Relaxed structures from a DFT study of H2 adsorbed on bare C54-TiSi2(001)

They can include metastable forms and reference structures, such as a clean host or a free molecule. Learned potentials proposed many of the starting structures, and made any amorphous part.

A slab (2 H, 64 Si and 32 Ti atoms), relaxed in r2SCAN+rVV10 with the first 48 atoms held:
98
Lattice="12.5473 0 0 -1.763 12.492 0 0 0 23" pbc="T T F"
Si 4.962 0.254 5
Ti 2.242 0.781 5
Si 12.07 1.307 5
Si 9.447 1.816 5
Ti 6.727 2.342 5
Si 4.008 2.869 5
Si 1.384 3.377 5
Ti 11.212 3.904 5
Si 8.493 4.43 5
Si 5.869 4.939 5
Ti 3.15 5.465 5
Si 0.43 5.992 5
Si 10.354 6.5 5
Ti 7.635 7.027 5
Si 4.915 7.553 5
Si 2.292 8.062 5
Ti -0.428 8.588 5
Si 9.4 9.115 5
Si 6.776 9.623 5
Ti 4.057 10.15 5
Si 1.337 10.676 5
Si -1.286 11.184 5
Ti 8.542 11.711 5
Si 5.822 12.238 5
Ti 0 0 7.127
Si 9.828 0.527 7.127
Si 7.204 1.035 7.127
Ti 4.485 1.562 7.127
Si 1.765 2.088 7.127
Si 11.689 2.596 7.127
Ti 8.97 3.123 7.127
Si 6.25 3.65 7.127
Si 3.627 4.158 7.127
Ti 0.907 4.684 7.127
Si 10.735 5.211 7.127
Si 8.112 5.719 7.127
Ti 5.392 6.246 7.127
Si 2.673 6.773 7.127
Si 0.049 7.281 7.127
Ti 9.877 7.808 7.127
Si 7.157 8.334 7.127
Si 4.534 8.842 7.127
Ti 1.815 9.369 7.127
Si -0.905 9.896 7.127
Si 9.019 10.404 7.127
Ti 6.299 10.931 7.127
Si 3.58 11.457 7.127
Si 0.956 11.965 7.127
Ti -0.883 6.246 9.246
Ti 8.088 9.37 9.247
Ti 4.51 12.491 9.244
Si 3.541 0.576 9.29
Si 0.91 1.07 9.263
Si 8.062 2.057 9.261
Si 5.431 2.548 9.301
Ti 2.7 3.126 9.251
Si -0.038 3.702 9.291
Si 9.875 4.195 9.263
Ti 7.18 4.683 9.347
Si 4.483 5.172 9.267
Si 1.855 5.667 9.292
Si 8.931 6.825 9.292
Si 6.297 7.314 9.26
Ti 3.602 7.808 9.342
Si 0.905 8.299 9.261
Si 10.822 8.79 9.292
Si 5.355 9.946 9.289
Si 2.723 10.438 9.262
Ti 0.025 10.93 9.35
Si 9.878 11.42 9.261
Si 7.243 11.913 9.289
Ti 10.759 1.564 9.352
Si 11.278 0.031 11.392
Ti 8.599 0.732 11.388
Si 3.123 1.922 11.449
Ti 0.358 2.385 11.391
Si 10.202 3.082 11.395
Si 7.683 3.154 11.396
Ti 5.024 3.861 11.431
Ti 9.339 5.517 11.393
Si 6.653 6.207 11.389
Si 4.134 6.305 11.385
Ti 1.447 6.983 11.396
Ti 5.756 8.634 11.39
Si 3.072 9.321 11.393
Si 0.554 9.409 11.391
Ti 10.412 10.098 11.392
Ti 2.185 11.757 11.392
Si -0.522 12.446 11.395
Si 5.86 1.165 11.469
Si 2.245 4.319 11.453
Si -0.462 5.061 11.464
Si 11.257 7.424 11.47
Si 8.494 8.191 11.471
Si 7.664 10.55 11.469
Si 4.931 11.3 11.461
H 4.593 3.613 13.399
H 5.33 3.882 13.453

A slab (2 H, 64 Si and 32 Ti atoms), relaxed in rev-vdW-DF2 with the first 48 atoms held:
98
Lattice="12.6175 0 0 -1.7729 12.5619 0 0 0 23.1288" pbc="T T F"
Si 4.99 0.255 5.028
Ti 2.255 0.785 5.028
Si 12.138 1.314 5.028
Si 9.5 1.826 5.028
Ti 6.765 2.355 5.028
Si 4.03 2.885 5.028
Si 1.392 3.396 5.028
Ti 11.275 3.926 5.028
Si 8.541 4.455 5.028
Si 5.902 4.967 5.028
Ti 3.168 5.496 5.028
Si 0.432 6.026 5.028
Si 10.412 6.536 5.028
Ti 7.678 7.066 5.028
Si 4.942 7.595 5.028
Si 2.305 8.107 5.028
Ti -0.43 8.636 5.028
Si 9.453 9.166 5.028
Si 6.814 9.677 5.028
Ti 4.08 10.207 5.028
Si 1.344 10.736 5.028
Si -1.293 11.247 5.028
Ti 8.59 11.777 5.028
Si 5.855 12.306 5.028
Ti 0 0 7.167
Si 9.883 0.53 7.167
Si 7.244 1.041 7.167
Ti 4.51 1.571 7.167
Si 1.775 2.1 7.167
Si 11.755 2.611 7.167
Ti 9.02 3.141 7.167
Si 6.285 3.67 7.167
Si 3.647 4.181 7.167
Ti 0.912 4.71 7.167
Si 10.795 5.24 7.167
Si 8.157 5.751 7.167
Ti 5.422 6.281 7.167
Si 2.688 6.811 7.167
Si 0.049 7.322 7.167
Ti 9.932 7.852 7.167
Si 7.197 8.381 7.167
Si 4.559 8.892 7.167
Ti 1.825 9.421 7.167
Si -0.91 9.951 7.167
Si 9.069 10.462 7.167
Ti 6.334 10.992 7.167
Si 3.6 11.521 7.167
Si 0.961 12.032 7.167
Si 3.568 0.573 9.337
Si 0.91 1.07 9.315
Si 8.111 2.074 9.313
Ti 2.714 3.143 9.307
Si -0.031 3.72 9.339
Si 9.926 4.212 9.316
Si 4.512 5.206 9.319
Si 1.858 5.704 9.341
Ti 11.73 6.282 9.299
Si 8.988 6.859 9.341
Si 6.329 7.348 9.313
Si 0.914 8.352 9.314
Si 10.875 8.842 9.341
Ti 8.133 9.422 9.3
Si 5.392 9.997 9.338
Si 2.734 10.489 9.315
Si 9.937 11.49 9.313
Si 7.277 11.983 9.338
Ti 4.536 12.56 9.296
Ti 10.819 1.573 9.397
Si 5.454 2.566 9.351
Ti 7.22 4.708 9.39
Ti 3.623 7.851 9.386
Ti 0.025 10.992 9.395
Ti 8.638 0.743 11.441
Ti 0.371 2.395 11.442
Ti 9.4 5.541 11.446
Ti 1.444 7.03 11.45
Ti 5.798 8.673 11.444
Ti 10.463 10.163 11.445
Ti 2.206 11.814 11.445
Si 11.334 0.05 11.458
Si 5.879 1.175 11.532
Si 3.172 1.914 11.507
Si 10.267 3.082 11.461
Si 7.717 3.191 11.46
Ti 5.042 3.889 11.486
Si 2.241 4.365 11.511
Si -0.454 5.079 11.526
Si 6.695 6.219 11.455
Si 4.147 6.356 11.45
Si 11.3 7.475 11.531
Si 8.563 8.226 11.531
Si 3.097 9.352 11.458
Si 0.55 9.483 11.456
Si 7.689 10.619 11.531
Si 4.975 11.352 11.523
Si -0.516 12.502 11.462
H 4.61 3.638 13.466
H 5.351 3.925 13.516

A slab (2 H, 64 Si and 32 Ti atoms), relaxed in vdW-DF2 with the first 48 atoms held:
98
Lattice="12.8861 0 0 -1.8106 12.8293 0 0 0 23.621" pbc="T T F"
Si 5.096 0.261 5.135
Ti 2.303 0.802 5.135
Si 12.396 1.342 5.135
Si 9.702 1.865 5.135
Ti 6.909 2.405 5.135
Si 4.116 2.946 5.135
Si 1.421 3.468 5.135
Ti 11.515 4.009 5.135
Si 8.722 4.55 5.135
Si 6.028 5.072 5.135
Ti 3.235 5.613 5.135
Si 0.442 6.154 5.135
Si 10.634 6.676 5.135
Ti 7.841 7.217 5.135
Si 5.048 7.757 5.135
Si 2.354 8.28 5.135
Ti -0.44 8.82 5.135
Si 9.654 9.361 5.135
Si 6.959 9.883 5.135
Ti 4.166 10.424 5.135
Si 1.373 10.964 5.135
Si -1.321 11.486 5.135
Ti 8.773 12.027 5.135
Si 5.979 12.568 5.135
Ti 0 0 7.319
Si 10.093 0.541 7.319
Si 7.399 1.063 7.319
Ti 4.606 1.604 7.319
Si 1.813 2.144 7.319
Si 12.005 2.666 7.319
Ti 9.212 3.207 7.319
Si 6.419 3.749 7.319
Si 3.725 4.27 7.319
Ti 0.931 4.811 7.319
Si 11.025 5.352 7.319
Si 8.331 5.873 7.319
Ti 5.538 6.415 7.319
Si 2.745 6.956 7.319
Si 0.05 7.478 7.319
Ti 10.144 8.019 7.319
Si 7.35 8.559 7.319
Si 4.656 9.081 7.319
Ti 1.864 9.622 7.319
Si -0.929 10.163 7.319
Si 9.262 10.685 7.319
Ti 6.469 11.226 7.319
Si 3.677 11.766 7.319
Si 0.982 12.288 7.319
Si 8.376 2.048 9.427
Si 3.692 0.552 9.49
Si 0.967 1.015 9.522
Si 5.43 2.731 9.478
Ti 2.765 3.213 9.528
Si -0.064 3.787 9.542
Si 10.206 4.209 9.53
Ti 7.426 4.783 9.533
Si 4.64 5.391 9.543
Si 1.923 5.8 9.488
Si 9.324 6.897 9.475
Si 6.382 7.513 9.45
Si 1.032 8.528 9.465
Si 10.951 9.097 9.492
Si 5.477 10.231 9.479
Ti 0.018 11.204 9.522
Si 10.091 11.832 9.501
Si 7.446 12.189 9.487
Ti 6.429 0.037 9.585
Ti 11.027 1.619 9.581
Ti -0.882 6.44 9.607
Ti 3.688 8.046 9.57
Ti 8.3 9.582 9.56
Si 2.76 10.693 9.565
Si 7.064 2.64 11.393
Si 7.679 6.891 11.408
Si -0.38 8.994 11.363
Ti 8.779 0.65 11.616
Ti 0.527 2.39 11.605
Ti 9.902 5.657 11.629
Ti 1.517 7.179 11.605
Ti 5.9 8.828 11.602
Ti 10.453 10.479 11.6
Ti 2.292 12.165 11.633
Si 11.773 0.22 11.707
Ti 4.972 4.023 11.672
Si 2.32 4.724 11.74
Si 4.414 6.59 11.685
Si 7.574 10.964 11.713
Si 5.039 11.254 11.693
Si -0.472 12.621 11.672
Si 9.637 3.094 11.758
Si -0.189 4.898 11.807
Si 2.809 9.582 11.758
Si 3.012 2.491 12.166
Si 6.248 0.583 12.5
Si 8.463 8.932 12.526
Si -0.953 6.964 12.608
H 5.837 4.018 13.651
H 5.322 4.568 13.749

A slab (2 H, 64 Si and 32 Ti atoms), relaxed in optB88-vdW with the first 48 atoms held:
98
Lattice="12.6778 0 0 -1.7814 12.6219 0 0 0 23.2392" pbc="T T F"
Si 5.014 0.257 5.052
Ti 2.265 0.789 5.052
Si 12.195 1.321 5.052
Si 9.545 1.835 5.052
Ti 6.797 2.366 5.052
Si 4.05 2.899 5.052
Si 1.398 3.412 5.052
Ti 11.329 3.945 5.052
Si 8.581 4.476 5.052
Si 5.93 4.99 5.052
Ti 3.183 5.522 5.052
Si 0.434 6.054 5.052
Si 10.462 6.568 5.052
Ti 7.714 7.1 5.052
Si 4.966 7.632 5.052
Si 2.316 8.146 5.052
Ti -0.433 8.677 5.052
Si 9.498 9.21 5.052
Si 6.847 9.723 5.052
Ti 4.099 10.256 5.052
Si 1.351 10.787 5.052
Si -1.299 11.3 5.052
Ti 8.631 11.833 5.052
Si 5.883 12.365 5.052
Ti 0 0 7.201
Si 9.93 0.532 7.201
Si 7.279 1.046 7.201
Ti 4.532 1.578 7.201
Si 1.783 2.11 7.201
Si 11.811 2.623 7.201
Ti 9.063 3.156 7.201
Si 6.315 3.688 7.201
Si 3.665 4.201 7.201
Ti 0.916 4.733 7.201
Si 10.847 5.265 7.201
Si 8.196 5.779 7.201
Ti 5.448 6.311 7.201
Si 2.701 6.843 7.201
Si 0.049 7.357 7.201
Ti 9.98 7.889 7.201
Si 7.231 8.421 7.201
Si 4.581 8.934 7.201
Ti 1.834 9.466 7.201
Si -0.914 9.999 7.201
Si 9.113 10.512 7.201
Ti 6.364 11.045 7.201
Si 3.617 11.576 7.201
Si 0.966 12.089 7.201
Ti 2.728 3.16 9.338
Ti 11.786 6.31 9.334
Ti 8.173 9.468 9.335
Ti 4.556 12.619 9.331
Si 3.583 0.587 9.381
Si 0.911 1.075 9.355
Si 8.153 2.085 9.352
Si 5.479 2.572 9.396
Si -0.034 3.745 9.375
Si 9.97 4.235 9.358
Ti 7.255 4.731 9.435
Si 4.539 5.226 9.361
Si 1.871 5.719 9.38
Si 9.032 6.9 9.384
Si 6.356 7.382 9.353
Ti 3.64 7.889 9.441
Si 0.923 8.391 9.353
Si 10.927 8.877 9.384
Si 5.416 10.055 9.374
Si 2.742 10.543 9.357
Ti 0.025 11.045 9.443
Si 9.989 11.542 9.355
Si 7.312 12.032 9.374
Ti 10.87 1.58 9.451
Si 11.41 0.024 11.512
Ti 8.698 0.742 11.468
Ti 0.348 2.408 11.47
Si 10.286 3.119 11.516
Si 7.743 3.177 11.511
Ti 5.072 3.899 11.525
Ti 9.443 5.58 11.481
Si 6.744 6.28 11.507
Si 4.2 6.364 11.499
Ti 1.477 7.06 11.477
Ti 5.804 8.719 11.47
Si 3.086 9.425 11.513
Si 0.546 9.496 11.508
Ti 10.517 10.198 11.478
Ti 2.21 11.884 11.479
Si -0.517 12.588 11.514
Si 5.937 1.13 11.61
Si 3.157 1.966 11.576
Si 2.238 4.361 11.57
Si -0.44 5.113 11.584
Si 11.391 7.46 11.613
Si 8.567 8.319 11.613
Si 7.718 10.662 11.588
Si 5.006 11.41 11.578
H 4.673 3.653 13.532
H 5.404 3.939 13.57

A slab (2 H, 64 Si and 32 Ti atoms), relaxed in RPBE with the first 48 atoms held:
98
Lattice="12.7079 0 0 -1.7856 12.6519 0 0 0 23.2944" pbc="T T F"
Si 5.026 0.257 5.064
Ti 2.271 0.791 5.064
Si 12.225 1.324 5.064
Si 9.568 1.839 5.064
Ti 6.813 2.372 5.064
Si 4.059 2.906 5.064
Si 1.402 3.42 5.064
Ti 11.355 3.954 5.064
Si 8.602 4.487 5.064
Si 5.944 5.002 5.064
Ti 3.19 5.535 5.064
Si 0.435 6.069 5.064
Si 10.486 6.583 5.064
Ti 7.733 7.117 5.064
Si 4.978 7.65 5.064
Si 2.321 8.165 5.064
Ti -0.433 8.698 5.064
Si 9.52 9.232 5.064
Si 6.863 9.746 5.064
Ti 4.109 10.28 5.064
Si 1.354 10.813 5.064
Si -1.302 11.327 5.064
Ti 8.651 11.861 5.064
Si 5.896 12.395 5.064
Ti 0 0 7.218
Si 9.954 0.534 7.218
Si 7.296 1.048 7.218
Ti 4.542 1.582 7.218
Si 1.788 2.115 7.218
Si 11.839 2.629 7.218
Ti 9.085 3.163 7.218
Si 6.33 3.697 7.218
Si 3.673 4.211 7.218
Ti 0.919 4.744 7.218
Si 10.872 5.278 7.218
Si 8.216 5.792 7.218
Ti 5.461 6.326 7.218
Si 2.707 6.86 7.218
Si 0.05 7.374 7.218
Ti 10.003 7.908 7.218
Si 7.249 8.441 7.218
Si 4.592 8.955 7.218
Ti 1.838 9.489 7.218
Si -0.917 10.023 7.218
Si 9.134 10.537 7.218
Ti 6.38 11.071 7.218
Si 3.626 11.604 7.218
Si 0.968 12.118 7.218
Si 3.588 0.58 9.407
Si 0.919 1.08 9.381
Si 8.165 2.088 9.379
Si 5.497 2.583 9.423
Ti 2.733 3.165 9.37
Si -0.037 3.748 9.409
Si 10 4.244 9.381
Si 4.543 5.239 9.386
Si 1.876 5.742 9.41
Ti -0.894 6.327 9.361
Si 9.047 6.91 9.411
Si 6.378 7.403 9.379
Si 0.918 8.409 9.379
Si 10.958 8.904 9.412
Ti 8.191 9.489 9.363
Si 5.426 10.07 9.409
Si 2.757 10.566 9.38
Si 10.006 11.57 9.379
Si 7.334 12.067 9.409
Ti 4.569 12.65 9.359
Ti 10.896 1.583 9.464
Ti 7.272 4.742 9.457
Ti 3.649 7.907 9.453
Ti 0.025 11.071 9.462
Si 11.416 0.041 11.532
Ti 8.697 0.748 11.527
Ti 0.373 2.413 11.526
Si 10.339 3.112 11.534
Si 7.776 3.209 11.536
Ti 9.471 5.582 11.532
Si 6.742 6.272 11.531
Si 4.179 6.392 11.522
Ti 1.453 7.079 11.534
Ti 5.844 8.737 11.53
Si 3.119 9.43 11.532
Si 0.556 9.54 11.53
Ti 10.536 10.234 11.53
Ti 2.226 11.9 11.529
Si -0.519 12.602 11.536
Si 5.919 1.188 11.605
Si 3.193 1.927 11.585
Ti 5.075 3.914 11.577
Si 2.251 4.396 11.588
Si -0.452 5.114 11.601
Si 11.378 7.532 11.605
Si 8.628 8.281 11.605
Si 7.742 10.697 11.606
Si 5.014 11.432 11.598
H 4.649 3.663 13.61
H 5.373 3.958 13.662

A slab (64 Si and 32 Ti atoms), relaxed in vdW-DF2 with the first 48 atoms held:
96
Lattice="12.8861 0 0 -1.8106 12.8293 0 0 0 23.621" pbc="T T F"
Si 5.096 0.261 5.135
Ti 2.303 0.802 5.135
Si 12.396 1.342 5.135
Si 9.702 1.865 5.135
Ti 6.909 2.405 5.135
Si 4.116 2.946 5.135
Si 1.421 3.468 5.135
Ti 11.515 4.009 5.135
Si 8.722 4.55 5.135
Si 6.028 5.072 5.135
Ti 3.235 5.613 5.135
Si 0.442 6.154 5.135
Si 10.634 6.676 5.135
Ti 7.841 7.217 5.135
Si 5.048 7.757 5.135
Si 2.354 8.28 5.135
Ti -0.44 8.82 5.135
Si 9.654 9.361 5.135
Si 6.959 9.883 5.135
Ti 4.166 10.424 5.135
Si 1.373 10.964 5.135
Si -1.321 11.486 5.135
Ti 8.773 12.027 5.135
Si 5.979 12.568 5.135
Ti 0 0 7.319
Si 10.093 0.541 7.319
Si 7.399 1.063 7.319
Ti 4.606 1.604 7.319
Si 1.813 2.144 7.319
Si 12.005 2.666 7.319
Ti 9.212 3.207 7.319
Si 6.419 3.749 7.319
Si 3.725 4.27 7.319
Ti 0.931 4.811 7.319
Si 11.025 5.352 7.319
Si 8.331 5.873 7.319
Ti 5.538 6.415 7.319
Si 2.745 6.956 7.319
Si 0.05 7.478 7.319
Ti 10.144 8.019 7.319
Si 7.35 8.559 7.319
Si 4.656 9.081 7.319
Ti 1.864 9.622 7.319
Si -0.929 10.163 7.319
Si 9.262 10.685 7.319
Ti 6.469 11.226 7.319
Si 3.677 11.766 7.319
Si 0.982 12.288 7.319
Si 8.361 2.057 9.437
Si 3.687 0.547 9.477
Si 0.962 1.02 9.525
Si 5.455 2.719 9.46
Ti 2.775 3.206 9.545
Si -0.064 3.79 9.538
Si 10.203 4.216 9.527
Ti 7.416 4.788 9.53
Si 4.646 5.4 9.538
Si 1.91 5.799 9.492
Si 9.323 6.906 9.479
Si 6.38 7.513 9.454
Si 1.032 8.532 9.466
Si 10.95 9.104 9.491
Si 5.477 10.233 9.482
Ti 0.016 11.207 9.522
Si 10.09 11.83 9.499
Si 7.445 12.192 9.487
Ti 6.426 0.028 9.577
Ti 11.024 1.62 9.581
Ti -0.886 6.443 9.605
Ti 3.691 8.041 9.584
Ti 8.297 9.584 9.565
Si 2.759 10.693 9.564
Si 7.689 6.907 11.407
Si -0.375 9.007 11.363
Si 7.146 2.738 11.462
Ti 8.781 0.666 11.608
Ti 0.501 2.393 11.607
Ti 4.941 3.973 11.61
Ti 9.903 5.655 11.633
Ti 1.517 7.186 11.604
Ti 5.888 8.827 11.607
Ti 10.45 10.48 11.602
Ti 2.303 12.178 11.624
Si 11.777 0.214 11.707
Si 4.435 6.543 11.718
Si 7.563 10.974 11.715
Si 5.035 11.267 11.695
Si -0.46 12.634 11.674
Si 9.723 3.089 11.761
Si 2.324 4.741 11.753
Si -0.186 4.913 11.796
Si 2.815 9.589 11.759
Si 2.971 2.503 12.216
Si 6.245 0.634 12.446
Si 8.454 8.947 12.533
Si -0.959 6.978 12.597
